Relaxed surfaces of ZrNiSn (F-43m)

Miller indices refer to the conventional cell with roughly a = 6.1 Å. A slab's termination, or an adsorbate's site, needn't be the most stable one. Unless it was free, the lattice is the bulk crystal's, which may come from another functional.

A (111) slab (4 Ni, 4 Sn and 4 Zr atoms), relaxed in r2SCAN with the first 6 atoms held:
12
Lattice="4.3233 0 0 -2.1616 3.7441 0 0 0 27.3548" pbc="T T F"
Sn 2.162 1.248 11.03
Ni 0 0 11.912
Zr 0 2.496 12.795
Sn 0 0 14.56
Ni 0 2.496 15.442
Zr 2.162 1.248 16.325
Sn 0 2.496 7.695
Ni 2.162 1.248 8.392
Zr 0 0 9.246
Sn 0 2.496 18.088
Ni 2.162 1.248 19.027
Zr 0 0 19.764

A (100) slab (10 Ni, 10 Sn and 10 Zr atoms), relaxed in r2SCAN:
30
Lattice="6.1141 0 0 0 6.1141 0 0 0 30.2851" pbc="T T F"
Ni 1.529 4.586 7.776
Sn 3.12 0.063 8.933
Sn 6.051 2.994 8.933
Zr 3.042 3.072 9.101
Zr 0.016 6.099 9.101
Ni 1.529 1.529 10.586
Ni 4.586 4.586 10.586
Sn 6.109 0.005 12.102
Zr 0.006 3.063 12.071
Sn 3.062 3.052 12.102
Zr 3.051 6.108 12.071
Ni 4.586 1.529 13.608
Ni 1.529 4.586 13.609
Zr 0.002 0 15.143
Sn 3.059 0 15.143
Zr 3.055 3.057 15.143
Sn 6.113 3.057 15.143
Ni 1.529 1.529 16.676
Ni 4.586 4.586 16.677
Zr 3.051 0.006 18.214
Zr 0.006 3.051 18.214
Sn 3.062 3.062 18.183
Sn 6.109 6.109 18.183
Ni 4.586 1.529 19.699
Ni 1.529 4.586 19.699
Zr 0.016 0.015 21.184
Zr 3.042 3.042 21.184
Sn 6.051 3.12 21.352
Sn 3.12 6.051 21.352
Ni 1.529 1.529 22.509

A (110) slab (7 Ni, 7 Sn and 7 Zr atoms), relaxed in r2SCAN:
21
Lattice="4.3233 0 0 0 6.1141 0 0 0 27.9699" pbc="T T F"
Sn 0 3.054 7.393
Zr 0 0.009 7.587
Ni 2.162 1.509 7.657
Zr 2.162 3.038 9.633
Ni 0 4.622 9.647
Sn 2.162 6.085 9.693
Zr 0 0.015 11.83
Ni 2.162 1.526 11.83
Sn 0 3.067 11.815
Zr 2.162 3.057 13.985
Ni 0 4.592 13.985
Sn 2.162 6.113 13.985
Zr 0 0.015 16.14
Ni 2.162 1.526 16.14
Sn 0 3.067 16.155
Zr 2.162 3.038 18.337
Ni 0 4.622 18.323
Sn 2.162 6.085 18.277
Ni 2.162 1.509 20.313
Zr 0 0.009 20.383
Sn 0 3.054 20.577

A (331) slab (10 Ni, 10 Sn and 10 Zr atoms), relaxed in r2SCAN with the first 12 atoms held:
30
Lattice="4.3233 0 0 2.1616 9.4224 0 0 0 28.3253" pbc="T T F"
Sn 4.323 3.967 11.708
Ni 2.162 2.48 12.059
Zr 4.323 0.992 12.409
Sn 2.162 7.439 13.111
Ni 4.323 5.951 13.461
Zr 2.162 4.463 13.812
Sn 2.162 1.488 14.513
Ni 0 0 14.864
Zr 4.323 7.935 15.215
Sn 4.323 4.959 15.916
Ni 2.162 3.471 16.267
Zr 4.323 1.984 16.617
Sn 4.323 2.776 7.663
Ni 2.162 1.44 8.004
Zr 2.162 9.314 8.304
Sn 2.162 6.386 8.818
Ni 4.323 4.922 9.236
Zr 2.162 3.483 9.58
Sn 2.162 0.473 10.345
Ni 2.162 8.426 10.651
Zr 4.323 6.917 10.97
Sn 2.162 8.436 17.343
Ni 4.323 6.971 17.691
Zr 2.162 5.444 18.025
Sn 2.162 2.405 18.681
Ni 4.323 0.973 19.11
Zr 4.323 8.889 19.448
Sn 4.323 5.913 20.207
Ni 2.162 4.367 20.316
Zr 4.323 2.97 20.664

A (210) slab (10 Ni, 10 Sn and 10 Zr atoms), relaxed in r2SCAN with the first 12 atoms held:
30
Lattice="6.1141 0 0 -3.057 6.8357 0 0 0 27.9879" pbc="T T F"
Zr 0 1.367 11.601
Sn 3.057 1.367 11.601
Ni 1.529 6.152 12.285
Sn 0 4.101 12.969
Zr 3.057 4.101 12.969
Ni 1.529 2.051 13.652
Sn 0 0 14.336
Zr 3.057 0 14.336
Ni -1.529 4.785 15.019
Zr 0 2.734 15.703
Sn 3.057 2.734 15.703
Ni 4.586 0.684 16.386
Sn -0.125 6.821 7.417
Zr 5.974 0.169 7.686
Ni 1.535 4.869 8.308
Sn 0.016 2.812 8.795
Zr 3.085 2.651 8.881
Ni 1.49 0.693 9.59
Sn 3.102 5.44 10.243
Zr 0.036 5.474 10.215
Ni 4.582 3.402 10.907
Sn 0.042 5.495 17.049
Zr 3.088 5.45 17.1
Ni 1.485 3.41 17.734
Zr 3.054 1.434 18.399
Sn 0.014 1.271 18.516
Ni -1.527 6.075 18.993
Zr -0.09 4.007 19.649
Sn 2.894 4.208 19.979
Ni 4.481 2.172 20.291
